Relaxed point defects in Na2GePd3Si3Pt3 (Cmmm)

Each is one defect in a periodic cell, named by the atoms that it adds and removes. Nearby atoms may have rearranged, and its site needn't be the most stable one. Unless it was free, the lattice is the bulk crystal's, which may come from another functional.

One interstitial He atom (Ge2HeNa4Pd6Pt6Si6), relaxed in r2SCAN with the lattice free:
25
Lattice="5.6805 0 0 -2.8402 -5.0667 -0.0002 0 -0.0005 -14.1171" pbc="T T T"
Ge 0 -3.088 -14.093
Ge 2.84 -2.063 -14.092
Pd 2.84 -0.042 -12.633
He 0 -0.035 -12.452
Pd -1.42 -2.576 -11.971
Pd 1.42 -2.576 -11.971
Si 0 -3.847 -10.529
Si 2.84 -1.303 -10.53
Na 0 -0.038 -10.276
Pt -1.42 -2.575 -9.022
Pt 1.42 -2.575 -9.022
Pt 2.84 -0.043 -8.419
Si 0 -3.116 -7.04
Si 2.84 -2.037 -7.04
Na 0 -0.044 -7.017
Pt 2.84 -0.043 -5.652
Pt -1.42 -2.577 -5.059
Pt 1.42 -2.577 -5.059
Na 0 -0.047 -3.746
Si 0 -3.842 -3.55
Si 2.84 -1.311 -3.55
Pd -1.42 -2.576 -2.09
Pd 1.42 -2.576 -2.09
Pd 2.84 -0.042 -1.462
Na 0 -0.038 -0.426
